Relaxed point defects in CuZn2InSe4 (I-42m)

Each is one defect in a periodic cell, named by the atoms that it adds and removes. Nearby atoms may have rearranged, and its site needn't be the most stable one. Unless it was free, the lattice is the bulk crystal's, which may come from another functional.

In in place of one Se atom (Cu6In7Se23Zn12, charge -3), relaxed in r2SCAN:
48
Lattice="2.8673 -8.6018 -5.7484 2.8673 8.6018 -5.7484 8.6018 -2.8673 5.7484" pbc="T T T"
Zn 5.747 -2.792 -8.59
Se 4.23 -4.161 -7.29
Se 7.302 -1.628 -7.092
Se 4.11 1.535 -7.06
Cu 2.893 -2.863 -5.773
In 5.76 -0.014 -5.795
Cu 8.571 2.865 -5.764
Cu 8.651 -2.979 -5.659
In 5.451 -5.967 -5.594
Se 7.227 -4.274 -4.255
Se 13.043 -4.138 -4.325
Se 4.255 -1.527 -4.283
Se 9.993 -1.52 -4.251
Se 7.254 1.5 -4.277
Se 4.208 4.264 -4.259
In 3.907 -7.577 -4.051
Zn 5.799 -8.654 -2.902
Zn 2.83 -5.69 -2.885
Zn 5.746 -2.937 -2.875
Zn 2.941 0.027 -2.896
Zn 8.623 -0.007 -2.871
Zn 5.735 2.873 -2.879
Zn 11.422 2.881 -2.854
Zn 8.511 -5.76 -2.838
Zn 11.526 -2.831 -2.837
Zn 8.627 5.67 -2.834
Se 1.39 -1.368 -1.56
Se 10.078 -10.109 -1.495
Se 10.117 -4.387 -1.5
Se 7.098 -1.371 -1.489
Se 4.398 1.387 -1.526
Se 10.068 1.381 -1.453
Se 7.113 4.335 -1.452
Se 7.083 -7.142 -1.405
Se 4.337 -4.342 -1.423
Cu 5.664 -0.041 -0.086
In 8.612 -2.882 -0.004
In 8.67 -8.552 0.072
In 2.881 -2.789 0.051
Cu 11.366 0.054 0.086
In 8.532 2.815 0.209
Se 10.102 -6.962 1.524
Se 7.075 -4.404 1.454
Se 4.491 -1.42 1.523
Se 10.053 -1.355 1.529
Se 6.918 1.228 1.537
Zn 8.565 0.062 2.929
Cu 8.539 -2.964 5.509

In in place of one Se atom (Cu6In7Se23Zn12, charge +2, atomic moments summing to 0.6 μB), relaxed in r2SCAN:
48
Lattice="2.8673 -8.6018 -5.7484 2.8673 8.6018 -5.7484 8.6018 -2.8673 5.7484" pbc="T T T"
Zn 5.763 -2.901 -8.654
Zn 8.866 -0.278 -8.296
Zn 5.437 3.176 -8.288
Se 4.216 -4.165 -7.272
Se 7.227 -1.585 -7.16
Se 4.191 1.465 -7.197
In 5.667 -5.772 -5.805
Cu 8.609 -2.948 -5.696
In 5.765 0.009 -5.676
In 11.463 -0.004 -5.693
Se 7.205 -4.268 -4.288
Se 12.99 -4.201 -4.255
Se 4.216 -1.526 -4.292
Se 9.925 -1.519 -4.276
Se 7.279 1.541 -4.262
Se 4.24 4.221 -4.298
In 3.921 -7.589 -4.159
Zn 8.623 -5.717 -2.923
Zn 11.405 -2.866 -2.885
Zn 5.76 -2.848 -2.919
Zn 8.599 0.014 -2.863
Zn 2.95 0.064 -2.922
Zn 5.761 2.901 -2.882
Se 10.134 -10.027 -1.515
Se 7.118 -7.065 -1.462
Se 4.415 -4.36 -1.461
Se 10.107 -4.387 -1.494
Se 1.433 -1.329 -1.515
Se 7.087 -1.347 -1.496
Se 4.425 1.384 -1.505
Se 10.153 1.368 -1.509
Se 7.112 4.425 -1.5
Cu 11.183 5.46 -0.314
Cu 5.783 0.053 -0.054
In 8.606 2.869 -0.06
Cu 5.75 -5.737 0.014
Cu 11.486 -5.703 -0.047
In 2.891 -2.846 0.044
In 8.623 -2.837 -0.031
Cu 11.463 0.02 -0.004
Se 10.147 -7.043 1.447
Se 7.099 -4.351 1.447
Se 4.429 -1.279 1.442
Se 7.109 1.384 1.434
Se 10.137 -1.342 1.455
Zn 8.661 0.074 2.801
Zn 8.59 -5.689 2.851
Zn 5.766 -2.853 2.853

In in place of one Se atom (Cu6In7Se23Zn12, charge -2, atomic moments summing to 0.6 μB), loosely relaxed in r2SCAN:
48
Lattice="2.8673 -8.6018 -5.7484 2.8673 8.6018 -5.7484 8.6018 -2.8673 5.7484" pbc="T T T"
Zn 8.616 -0.178 -8.673
Zn 5.611 2.861 -8.651
Zn 5.772 -2.819 -8.565
Se 4.222 -4.145 -7.275
Se 7.296 -1.634 -7.061
Se 4.104 1.532 -7.043
Cu 2.879 -2.853 -5.757
In 5.751 -0.012 -5.757
In 5.499 -5.928 -5.659
Cu 8.658 -2.973 -5.626
Se 7.218 -4.284 -4.261
Se 12.976 -4.2 -4.256
Se 4.236 -1.524 -4.262
Se 7.27 1.515 -4.275
Se 4.234 4.279 -4.253
Se 9.988 -1.513 -4.226
In 3.952 -7.544 -4.101
Zn 5.736 -2.943 -2.877
Zn 2.941 0.038 -2.872
Zn 8.604 -0.001 -2.858
Zn 5.751 2.884 -2.885
Zn 8.657 5.694 -2.853
Zn 8.517 -5.756 -2.847
Zn 11.49 -2.833 -2.792
Zn 11.443 2.906 -2.847
Se 10.087 -10.074 -1.472
Se 7.053 -7.169 -1.476
Se 4.322 -4.392 -1.47
Se 10.093 -4.397 -1.481
Se 1.399 -1.352 -1.507
Se 7.09 -1.375 -1.489
Se 4.43 1.396 -1.526
Se 7.121 4.375 -1.455
Se 10.093 1.381 -1.439
Cu 11.277 5.536 -0.226
Cu 5.725 0.009 -0.065
Cu 5.72 -5.752 -0.047
In 8.608 -2.87 0.007
In 2.925 -2.822 0.035
In 8.611 -8.54 0.06
Cu 11.381 0.058 0.12
In 8.56 2.849 0.095
Se 10.071 -6.973 1.507
Se 7.076 -4.41 1.452
Se 4.525 -1.412 1.488
Se 10.058 -1.353 1.545
Se 7.017 1.32 1.495
Zn 8.586 0.073 2.923

In in place of one Cu atom (Cu5In7Se24Zn12, charge +2), relaxed in r2SCAN:
48
Lattice="2.8673 -8.6018 -5.7484 2.8673 8.6018 -5.7484 8.6018 -2.8673 5.7484" pbc="T T T"
Zn 5.797 -2.916 -8.572
Zn 8.665 -0.07 -8.557
Zn 5.66 2.939 -8.553
Se 4.216 -4.197 -7.212
Se 7.244 -1.513 -7.213
Se 4.217 1.508 -7.221
In 5.828 -5.655 -5.812
Cu 8.58 -2.877 -5.751
Cu 2.872 -2.836 -5.754
Cu 8.584 2.853 -5.759
In 2.869 -8.6 -5.744
In 5.739 0.008 -5.733
In 11.388 0.071 -5.674
In 5.799 5.652 -5.67
Se 4.223 -1.519 -4.281
Se 9.918 -1.524 -4.285
Se 7.256 1.516 -4.276
Se 4.198 4.189 -4.277
Se 4.328 -7.136 -4.18
Se 12.863 -4.328 -4.194
Se 7.257 -4.199 -4.247
Zn 8.607 -5.715 -2.868
Zn 5.731 -2.841 -2.866
Zn 8.576 -0.009 -2.878
Zn 2.947 0.062 -2.937
Zn 5.739 2.849 -2.895
Zn 11.388 2.808 -2.941
Zn 8.55 5.655 -2.929
Zn 11.385 -2.799 -2.816
Se 10.015 -10.006 -1.57
Se 1.457 -1.46 -1.569
Se 7.082 -7.071 -1.488
Se 4.394 -4.384 -1.484
Se 10.111 -4.379 -1.469
Se 7.083 -1.348 -1.474
Se 4.412 1.344 -1.467
Se 10.119 1.321 -1.486
Se 7.054 4.385 -1.483
In 8.519 2.785 -0.092
In 8.591 -2.861 -0.011
Cu 5.763 -0.001 0.002
Cu 11.464 -0.019 -0.01
Se 7.074 -4.393 1.446
Se 10.13 -7.058 1.46
Se 10.122 -1.36 1.464
Se 4.406 -1.345 1.47
Se 7.074 1.349 1.491
Zn 8.688 0.067 2.805

In in place of one Cu atom (Cu5In7Se24Zn12, charge +1, atomic moments summing to 0.7 μB), relaxed in r2SCAN:
48
Lattice="2.8673 -8.6018 -5.7484 2.8673 8.6018 -5.7484 8.6018 -2.8673 5.7484" pbc="T T T"
Zn 5.776 -2.932 -8.558
Zn 8.678 -0.041 -8.565
Zn 5.702 2.929 -8.559
Se 4.225 -4.237 -7.189
Se 7.268 -1.522 -7.235
Se 4.22 1.521 -7.223
In 5.814 -5.686 -5.754
Cu 8.605 -2.869 -5.756
In 5.759 0.004 -5.766
Cu 2.876 -2.856 -5.748
In 11.404 0.062 -5.71
Cu 8.582 2.856 -5.733
In 5.78 5.658 -5.715
Se 7.284 -4.184 -4.253
Se 4.251 -1.516 -4.308
Se 9.94 -1.518 -4.28
Se 7.253 1.51 -4.268
Se 4.198 4.198 -4.279
Se 4.361 -7.12 -4.13
Se 12.778 -4.402 -4.079
Zn 2.954 0.052 -2.95
Zn 8.604 -5.719 -2.861
Zn 5.735 -2.851 -2.874
Zn 8.592 -0.01 -2.872
Zn 11.438 2.812 -2.941
Zn 5.735 2.861 -2.893
Zn 8.55 5.707 -2.945
Zn 11.373 -2.817 -2.786
Se 9.962 -9.93 -1.649
Se 1.53 -1.502 -1.644
Se 7.078 -7.051 -1.464
Se 4.416 -4.385 -1.469
Se 7.081 -1.348 -1.474
Se 10.12 1.345 -1.488
Se 4.405 1.355 -1.474
Se 7.07 4.4 -1.502
Se 10.088 -4.386 -1.429
In 8.526 2.815 -0.067
In 8.572 -2.865 0.017
Cu 5.74 -0.009 -0.009
Cu 11.456 -0.012 -0.014
In 11.422 5.699 -0.005
Se 4.366 -1.347 1.439
Se 10.137 -7.097 1.452
Se 7.067 -4.397 1.478
Se 10.116 -1.347 1.468
Se 7.046 1.361 1.459
Zn 8.652 0.087 2.792

In in place of one Zn atom (Cu6In7Se24Zn11, charge +1), loosely relaxed in r2SCAN:
48
Lattice="2.8673 -8.6018 -5.7484 2.8673 8.6018 -5.7484 8.6018 -2.8673 5.7484" pbc="T T T"
Zn 5.725 -2.872 -8.621
Zn 8.638 -0.028 -8.598
In 5.736 2.865 -8.617
Se 4.214 -4.215 -7.226
Se 7.252 -1.526 -7.233
Se 4.148 1.441 -7.155
In 5.787 -5.702 -5.802
Cu 8.604 -2.878 -5.754
Cu 2.883 -2.842 -5.772
In 11.418 -0.041 -5.796
In 5.77 -0.05 -5.704
Cu 8.624 2.843 -5.715
In 5.702 5.777 -5.692
Se 4.28 -7.318 -4.357
Se 7.257 -4.224 -4.269
Se 12.988 -4.222 -4.277
Se 4.207 -1.533 -4.258
Se 9.938 -1.519 -4.273
Se 7.252 1.515 -4.269
Se 4.213 4.213 -4.268
Zn 8.612 -5.75 -2.884
Zn 11.43 -2.913 -2.917
Zn 5.775 -2.832 -2.898
Zn 2.87 0.015 -2.873
Zn 8.604 0.007 -2.867
Zn 5.741 2.873 -2.873
Zn 8.6 5.729 -2.876
Zn 11.432 2.895 -2.847
Se 10.118 -10.12 -1.486
Se 7.07 -7.072 -1.489
Se 10.105 -4.39 -1.481
Se 1.36 -1.356 -1.49
Se 7.099 -1.342 -1.473
Se 4.406 1.342 -1.489
Se 10.122 1.35 -1.476
Se 7.089 4.383 -1.48
Se 4.448 -4.318 -1.401
In 8.608 -2.861 0.002
Cu 5.752 0.007 -0.002
Cu 11.442 0.017 0.026
In 8.596 2.866 -0.003
Cu 11.444 5.703 -0.035
Se 10.049 -7.03 1.4
Se 7.086 -4.376 1.477
Se 10.11 -1.352 1.487
Se 4.406 -1.338 1.478
Se 7.093 1.348 1.472
Zn 8.6 0.005 2.873

In in place of one Zn atom (Cu6In7Se24Zn11, charge -1), relaxed in r2SCAN:
48
Lattice="2.8673 -8.6018 -5.7484 2.8673 8.6018 -5.7484 8.6018 -2.8673 5.7484" pbc="T T T"
In 5.125 2.526 -9.225
Zn 5.766 -2.84 -8.61
Se 4.277 -4.241 -7.229
Se 7.279 -1.504 -7.208
Se 4.129 1.345 -6.895
Cu 3.038 -2.704 -5.884
Cu 2.874 -8.553 -5.763
In 5.873 -5.743 -5.793
Cu 8.63 -2.828 -5.71
In 5.805 -0.071 -5.601
Cu 2.829 2.879 -5.606
Se 4.493 -7.385 -4.421
Se 7.287 -4.206 -4.26
Se 13.026 -4.172 -4.253
Se 9.977 -1.454 -4.265
Se 4.278 -1.59 -4.169
Se 7.334 1.511 -4.228
Se 4.259 4.238 -4.234
Zn 5.821 -8.66 -2.884
Zn 8.601 -5.768 -2.882
Zn 11.51 -2.78 -2.86
Zn 2.884 -0.039 -2.856
Zn 5.804 2.876 -2.879
Zn 8.562 5.786 -2.854
Zn 5.717 -3.007 -2.754
Zn 8.62 -0.027 -2.797
Zn 11.314 3.003 -2.819
Se 4.221 -4.532 -1.597
Se 10.142 -4.343 -1.601
Se 7.073 -7.098 -1.505
Se 1.342 -1.353 -1.459
Se 4.476 1.323 -1.533
Se 10.062 -10.08 -1.437
Se 7.131 -1.443 -1.44
Se 10.143 1.347 -1.413
Se 7.103 4.39 -1.426
Cu 5.664 -5.72 -0.087
In 2.897 -2.933 -0.076
In 8.647 -2.982 0.047
Cu 5.783 -0.042 -0.018
In 8.657 -8.46 0.1
In 8.631 2.886 0.056
Se 9.854 -6.437 1.198
Se 4.393 -1.395 1.424
Se 6.934 -4.33 1.468
Se 7.106 1.327 1.475
Se 10.079 -1.398 1.552
Zn 8.581 -0.023 2.925

Zn in place of one Cu atom (Cu11In12Se48Zn25, charge +1), relaxed in r2SCAN:
96
Lattice="-8.6018 -8.6018 -5.7484 8.6018 -8.6018 -5.7484 5.7345 -5.7345 11.4969" pbc="T T T"
Se 1.388 -15.827 -10.011
Zn -0.02 -14.316 -8.596
Se 1.523 -18.722 -7.214
Se -1.508 -15.692 -7.22
Se -4.214 -12.986 -7.229
Se 1.519 -12.989 -7.224
In 5.704 -11.508 -5.785
In 0.005 -17.205 -5.731
Cu -2.863 -14.338 -5.749
Cu 2.872 -14.34 -5.749
In -5.699 -11.503 -5.71
In 0.001 -11.47 -5.744
Cu 2.861 -8.603 -5.749
Se 4.22 -18.721 -4.268
Se 1.52 -15.681 -4.271
Se -1.516 -12.988 -4.275
Se 4.213 -12.984 -4.264
Se -4.196 -9.951 -4.275
Se 7.228 -9.988 -4.259
Se 1.514 -9.949 -4.273
Se 4.208 -7.253 -4.267
Se -1.511 -7.25 -4.274
Zn 2.87 -17.193 -2.871
Zn -0.002 -14.332 -2.871
Zn 5.735 -14.333 -2.867
Zn -2.859 -11.483 -2.863
Zn 2.859 -11.457 -2.869
Zn -5.701 -8.641 -2.854
Zn -0.003 -8.6 -2.872
Zn 5.717 -8.578 -2.851
Zn -2.866 -5.751 -2.877
Zn 2.853 -5.729 -2.861
Zn 8.645 -11.501 -2.849
Se 4.358 -21.557 -1.494
Se 1.354 -18.555 -1.48
Se -1.344 -15.857 -1.478
Se 4.385 -15.85 -1.475
Se 1.353 -12.819 -1.478
Se 7.095 -12.815 -1.478
Se -1.35 -10.12 -1.477
Se 4.392 -10.117 -1.479
Se -4.386 -7.093 -1.477
Se 1.353 -7.093 -1.474
Se -1.344 -4.401 -1.477
In 2.839 -20.037 0.04
Cu 5.742 -17.192 -0.004
In -2.859 -14.339 -0.017
In 2.871 -14.33 -0.003
In 8.607 -14.339 0
Cu 0.009 -11.462 -0.01
Cu 5.744 -11.466 -0.005
In -2.862 -8.609 -0.002
In 2.875 -8.601 0.001
Cu 0.004 -5.753 0.001
Zn -0.001 -0.001 -0.001
Se 4.393 -18.539 1.48
Se 1.35 -15.852 1.471
Se 7.082 -15.843 1.476
Se -1.343 -12.822 1.464
Se 4.39 -12.815 1.468
Se 10.118 -12.817 1.479
Se 1.352 -10.115 1.47
Se 7.085 -10.12 1.479
Se -1.359 -7.082 1.475
Se 4.39 -7.086 1.473
Se 1.354 -4.405 1.476
Zn 11.44 -14.366 2.849
Zn 0.036 -14.306 2.848
Zn -2.825 -11.441 2.844
Zn 2.864 -17.185 2.881
Zn 8.586 -17.198 2.868
Zn 5.732 -14.325 2.877
Zn 2.878 -11.46 2.854
Zn 8.595 -11.47 2.879
Zn 0.008 -8.589 2.858
Zn 5.734 -8.602 2.879
Zn 2.875 -5.754 2.886
Se 4.226 -15.687 4.271
Se 9.944 -15.686 4.274
Se 1.539 -12.989 4.268
Se 7.253 -12.985 4.275
Se 4.219 -9.955 4.271
Se -1.512 -9.939 4.268
Se 1.516 -7.257 4.277
Se 4.217 -4.223 4.273
Cu 2.886 -14.337 5.746
In 5.735 -11.469 5.743
In 0.042 -11.437 5.705
Cu 2.866 -8.612 5.745
Cu 8.605 -8.604 5.745
Cu 2.877 -2.877 5.755
Se 1.517 -9.953 7.234
Se 7.25 -9.947 7.225
Se 4.216 -7.246 7.213
Zn 5.694 -8.627 8.591
Se 7.117 -7.117 10.002

One Cu vacancy (Cu11In12Se48Zn24, charge -1), relaxed in r2SCAN:
95
Lattice="-8.6018 -8.6018 -5.7484 8.6018 -8.6018 -5.7484 5.7345 -5.7345 11.4969" pbc="T T T"
Se 1.29 -15.908 -10.059
Zn 0.04 -14.372 -8.648
Se 1.517 -12.986 -7.224
Cu 2.873 -14.338 -5.751
In 0.001 -11.475 -5.752
Cu -2.882 -8.608 -5.751
In 5.775 -11.428 -5.714
Cu 2.883 -8.61 -5.749
Se 4.212 -18.718 -4.273
Se 1.512 -15.687 -4.271
Se -1.524 -12.983 -4.269
Se 4.222 -12.975 -4.283
Se -4.241 -9.956 -4.275
Se 1.511 -9.951 -4.273
Se 7.301 -9.899 -4.315
Se -1.528 -7.251 -4.273
Se 4.236 -7.257 -4.274
Zn 2.86 -17.206 -2.866
Zn -0.006 -14.334 -2.871
Zn 5.726 -14.327 -2.876
Zn -2.882 -11.453 -2.881
Zn 2.869 -11.47 -2.874
Zn 8.557 -11.432 -2.908
Zn -5.776 -8.562 -2.904
Zn -0.007 -8.597 -2.871
Zn 5.77 -8.648 -2.899
Zn 2.889 -5.751 -2.882
Zn -2.874 -5.713 -2.87
Se 4.386 -15.855 -1.473
Se 1.354 -12.823 -1.474
Se 7.087 -12.825 -1.476
Se -1.353 -10.119 -1.473
Se 4.381 -10.124 -1.471
Se 10.114 -10.121 -1.484
Se -4.382 -7.086 -1.481
Se 1.353 -7.086 -1.477
Se 7.081 -7.087 -1.48
Se -1.358 -4.37 -1.478
Se 4.374 -4.383 -1.467
Cu 5.733 -17.229 0.002
In 2.865 -14.347 0.004
In 8.6 -14.337 0.003
Cu -0.004 -11.479 0.006
Cu 5.736 -11.478 0.004
In -2.874 -8.6 0.002
In 2.864 -8.608 -0.001
In 8.602 -8.602 -0.016
Cu 0 -5.724 -0.006
Cu 5.733 -5.74 -0.003
In 2.825 -2.832 -0.046
Se 4.377 -18.576 1.478
Se 1.351 -15.861 1.479
Se 7.078 -15.857 1.475
Se -1.354 -12.823 1.478
Se 4.377 -12.823 1.482
Se 10.113 -12.816 1.475
Se 1.346 -10.118 1.482
Se 7.084 -10.112 1.477
Se -1.352 -7.084 1.476
Se 4.375 -7.084 1.48
Se 1.348 -4.367 1.471
Zn 2.87 -17.225 2.871
Zn 8.606 -17.2 2.882
Zn -0.04 -14.383 2.901
Zn 5.731 -14.34 2.883
Zn 11.502 -14.287 2.905
Zn -2.915 -11.508 2.896
Zn 2.851 -11.481 2.892
Zn 8.599 -11.463 2.878
Zn -0.015 -8.609 2.892
Zn 5.73 -8.598 2.882
Zn 2.852 -5.716 2.866
Se 4.213 -15.694 4.274
Se 9.968 -15.693 4.268
Se 1.495 -12.988 4.274
Se 7.251 -12.989 4.278
Se 13.039 -13.039 4.312
Se -1.519 -9.975 4.27
Se 4.217 -9.96 4.274
Se 9.961 -9.967 4.281
Se 1.515 -7.25 4.271
Se 7.249 -7.252 4.278
Se 4.221 -4.221 4.272
In 11.51 -11.517 5.709
Cu 8.606 -8.612 5.748
Cu 2.864 -2.866 5.739
In -0.047 -11.514 5.791
In 5.736 -11.473 5.758
Cu 2.868 -8.605 5.751
In 5.726 -5.741 5.766
Se 1.5 -9.957 7.212
Se 7.255 -9.961 7.229
Se 4.211 -7.258 7.233
Zn 5.78 -8.572 8.654
Se 7.029 -7.036 10.061

Cu in place of one Zn atom (Cu13In12Se48Zn23, charge -1), relaxed in r2SCAN:
96
Lattice="-8.6018 -8.6018 -5.7484 8.6018 -8.6018 -5.7484 5.7345 -5.7345 11.4969" pbc="T T T"
Se 1.312 -15.842 -9.996
Cu -0.001 -14.342 -8.626
Se -1.505 -15.656 -7.254
Se 1.501 -13.024 -7.26
Se 1.511 -18.711 -7.219
Se -4.212 -12.989 -7.227
Cu 2.862 -14.316 -5.769
In -5.727 -11.473 -5.759
In 0.042 -11.505 -5.791
Cu -2.867 -8.611 -5.752
In 5.729 -11.461 -5.742
Cu -8.583 -8.597 -5.738
Cu 2.874 -8.604 -5.746
Se 4.214 -18.718 -4.268
Se 1.511 -15.688 -4.292
Se -1.51 -12.985 -4.293
Se 4.213 -12.982 -4.27
Se -4.221 -9.956 -4.274
Se 1.506 -9.95 -4.275
Se 7.244 -9.944 -4.268
Se -1.523 -7.249 -4.271
Se 4.224 -7.249 -4.276
Zn 2.85 -17.191 -2.88
Zn 0 -14.334 -2.898
Zn 5.726 -14.328 -2.872
Zn -2.855 -11.473 -2.9
Zn 2.858 -11.458 -2.876
Zn 8.601 -11.45 -2.869
Zn -5.773 -8.585 -2.91
Zn -0.003 -8.601 -2.877
Zn -2.881 -5.727 -2.869
Zn 2.876 -5.737 -2.877
Zn 5.747 -8.575 -2.834
Se 4.38 -15.852 -1.479
Se -1.35 -15.848 -1.479
Se -4.378 -12.815 -1.481
Se 1.349 -12.826 -1.48
Se 7.09 -12.821 -1.476
Se -1.351 -10.123 -1.479
Se 4.38 -10.127 -1.473
Se -4.391 -7.093 -1.482
Se 1.352 -7.087 -1.476
Se -1.355 -4.384 -1.472
In 2.895 -20.033 0.039
Cu 0.005 -17.207 -0.007
Cu 5.708 -17.218 0.016
In 2.862 -14.345 0.001
In 8.594 -14.342 0.013
Cu -5.734 -11.465 -0.007
Cu 0.002 -11.476 -0.001
Cu 5.738 -11.474 0.003
In -2.875 -8.605 -0.007
In 2.871 -8.607 -0.002
In 8.56 -8.57 -0.037
Cu 5.742 -5.764 -0.009
Cu 0 -5.74 0.002
Se 4.415 -18.573 1.506
Se 1.343 -15.852 1.478
Se 7.077 -15.86 1.483
Se -1.359 -12.815 1.481
Se 4.38 -12.825 1.477
Se 10.116 -12.814 1.477
Se 1.347 -10.117 1.478
Se 7.083 -10.114 1.478
Se -1.356 -7.09 1.481
Se 4.371 -7.085 1.484
Se 1.347 -4.377 1.477
Zn 2.897 -17.225 2.84
Zn 8.58 -17.236 2.903
Zn 0 -14.332 2.881
Zn 5.723 -14.35 2.888
Zn 11.466 -14.323 2.891
Zn -2.876 -11.465 2.897
Zn 2.86 -11.474 2.88
Zn 8.596 -11.458 2.877
Zn -0.011 -8.611 2.893
Zn 5.733 -8.6 2.877
Zn 2.859 -5.729 2.881
Se 4.218 -15.703 4.279
Se 9.952 -15.688 4.267
Se 1.516 -12.984 4.273
Se 7.252 -12.99 4.272
Se 12.978 -12.98 4.288
Se -1.515 -9.96 4.29
Se 4.218 -9.957 4.274
Se 9.956 -9.959 4.269
Se 1.513 -7.252 4.278
In 5.736 -11.478 5.748
In 5.734 -5.735 5.748
In -0.031 -11.514 5.785
Cu 2.864 -8.613 5.754
Se 1.505 -9.959 7.22
Se 7.248 -9.953 7.221
Se 4.21 -7.248 7.226
Zn 5.73 -8.6 8.626
Se 7.084 -7.09 10.018
